Relaxed structures: Pnma LaYO3(100) on Pm-3m BaSnO3(110)

1 cell of LaYO3(100) on 2 of BaSnO3(110), with [001] along [1-10]; the film is strained by −0.6% and −2.8% in the plane and +1.5% along its normal. The learned potential PET-MAD placed the film on the substrate, for up to three pairs of terminations. DFT then relaxed up to 6 Å on each side of the interface, with the rest of the substrate held and the rest of the film rigid, and the same atoms of each slab alone.

The interface (14 Ba, 12 La, 78 O, 14 Sn and 12 Y atoms), relaxed in r2SCAN+rVV10:
130
Lattice="0 5.8312 0 -8.2465 0 0 0 0 51.2" pbc="T T F"
O -6.184 4.471 6.652
O -2.061 4.471 6.652
Ba -8.245 5.684 7.66
Ba -4.122 5.684 7.66
O -8.245 2.621 7.804
O -4.122 2.621 7.804
Sn -6.183 2.974 7.901
Sn -2.06 2.974 7.901
O -6.185 1.304 9.099
O -2.061 1.304 9.099
O -6.188 4.23 9.472
O -2.065 4.23 9.472
O -4.124 0.017 10.731
O -0.001 0.017 10.731
Sn -6.185 5.826 10.735
Sn -2.062 5.826 10.735
Ba -4.126 2.889 10.782
Ba -0.003 2.889 10.782
O -6.185 1.458 12.204
O -2.062 1.458 12.204
O -6.185 4.373 12.204
O -2.062 4.373 12.204
Ba -4.123 0 13.662
Ba 0 0 13.662
Sn -6.185 2.916 13.662
O -4.123 2.916 13.662
Sn -2.062 2.916 13.662
O 0 2.916 13.662
O -6.185 1.458 15.12
O -2.062 1.458 15.12
O -6.185 4.373 15.12
O -2.062 4.373 15.12
Sn -6.185 0 16.577
O -4.123 0 16.577
Sn -2.062 0 16.577
O 0 0 16.577
Ba -4.123 2.916 16.577
Ba 0 2.916 16.577
O -6.185 1.458 18.035
O -2.062 1.458 18.035
O -6.185 4.373 18.035
O -2.062 4.373 18.035
Ba -4.123 0 19.493
Ba 0 0 19.493
Sn -6.185 2.916 19.493
O -4.123 2.916 19.493
Sn -2.062 2.916 19.493
O 0 2.916 19.493
O -6.185 1.458 20.951
O -2.062 1.458 20.951
O -6.185 4.373 20.951
O -2.062 4.373 20.951
O 0 0.067 22.4
Ba -4.125 2.92 22.41
Ba 0.001 2.909 22.401
Sn -6.175 5.829 22.406
O -4.124 5.784 22.392
Sn -2.072 5.829 22.405
O -6.266 4.332 23.808
O -1.981 4.33 23.806
O -6.074 1.413 23.925
O -2.175 1.412 23.923
Ba -0.003 5.805 25.202
O -0.001 2.619 25.341
Sn -6.166 2.927 25.338
Sn -2.082 2.926 25.333
O -4.125 3.147 25.32
Ba -4.126 0.004 25.366
O -6.567 4.408 26.654
O -1.691 4.407 26.65
O -5.899 1.709 27
O -2.346 1.704 26.994
La -0.004 2.937 28.009
O -4.129 5.046 28.097
Y -6.174 5.766 28.362
Y -2.082 5.764 28.359
La -4.109 2.865 28.474
O -0.006 0.657 28.61
O -6.78 3.98 29.549
O -1.518 3.954 29.525
O -5.659 1.036 30.213
O -2.598 1.027 30.217
O -4.132 3.608 30.903
La -0.01 5.662 31.063
Y -6.182 2.842 31.382
Y -2.082 2.839 31.382
O -0.008 2.07 31.749
La -4.134 5.829 31.702
O -1.515 4.645 32.573
O -6.752 4.654 32.572
O -5.632 1.724 33.277
O -2.621 1.741 33.285
La -0.01 2.918 34.133
O -4.131 4.974 34.084
Y -6.193 5.75 34.468
Y -2.068 5.749 34.467
La -4.126 2.748 34.8
O -0.007 0.693 34.852
O -1.513 3.925 35.647
O -6.742 3.936 35.654
O -5.643 1.006 36.372
O -2.628 1.026 36.36
O -4.129 3.607 37.165
La -0.002 5.662 37.218
Y -6.191 2.832 37.549
Y -2.068 2.833 37.547
La -4.133 0.004 37.882
O -0.007 2.056 37.935
O -1.515 4.645 38.736
O -6.752 4.654 38.735
O -5.632 1.724 39.44
O -2.621 1.741 39.448
La -0.017 2.91 40.256
O -4.133 5.002 40.299
Y -6.204 5.775 40.653
Y -2.063 5.776 40.652
La -4.132 2.715 40.998
O -0.011 0.711 41.075
O -1.561 3.885 41.748
O -6.718 3.889 41.751
O -5.607 1.136 42.491
O -2.664 1.137 42.491
O -4.133 3.472 43.443
La -0.009 5.803 43.53
Y -6.299 2.984 43.638
Y -1.97 2.986 43.641
La -4.133 5.711 43.942
O -0.01 2.142 44.132
O -6.332 4.978 44.547
O -1.932 4.978 44.547

The strained slab of Pnma LaYO3(100) alone (12 La, 36 O and 12 Y atoms), relaxed in r2SCAN+rVV10:
60
Lattice="0 5.8312 0 -8.2465 0 0 0 0 30.24" pbc="T T F"
O -6.056 2.036 6.597
O -2.223 2.036 6.601
O -4.139 5.029 6.985
La -0.016 2.753 7.248
Y -6.094 0.035 7.466
Y -2.185 0.035 7.468
O -0.016 0.473 7.637
La -4.142 2.855 7.626
O -6.768 4.037 8.656
O -1.507 4.037 8.656
O -5.687 0.966 9.352
O -2.586 0.96 9.359
O -4.139 3.6 10.074
La -0.017 5.602 10.124
Y -6.187 2.834 10.484
Y -2.09 2.833 10.481
O -0.015 2.065 10.77
La -4.141 5.804 10.862
O -6.758 4.624 11.685
O -1.521 4.616 11.687
O -5.638 1.694 12.391
O -2.627 1.711 12.398
La -0.016 2.889 13.246
O -4.137 4.944 13.198
Y -6.199 5.72 13.582
Y -2.074 5.72 13.581
La -4.132 2.719 13.914
O -0.013 0.664 13.965
O -6.748 3.907 14.767
O -1.518 3.895 14.761
O -5.649 0.977 15.485
O -2.634 0.996 15.473
O -4.135 3.578 16.279
La -0.008 5.633 16.331
Y -6.197 2.803 16.662
Y -2.074 2.804 16.661
O -0.013 2.027 17.048
La -4.139 5.806 16.996
O -6.758 4.624 17.848
O -1.521 4.616 17.849
O -5.638 1.694 18.554
O -2.627 1.711 18.561
La -0.022 2.881 19.37
O -4.139 4.973 19.413
Y -6.21 5.745 19.767
Y -2.069 5.746 19.766
La -4.138 2.686 20.112
O -0.017 0.682 20.189
O -6.723 3.859 20.865
O -1.567 3.856 20.862
O -5.612 1.107 21.604
O -2.67 1.107 21.605
O -4.139 3.442 22.557
La -0.015 5.774 22.643
Y -6.304 2.955 22.752
Y -1.976 2.956 22.755
La -4.139 5.681 23.056
O -0.016 2.113 23.245
O -6.338 4.949 23.66
O -1.938 4.949 23.661
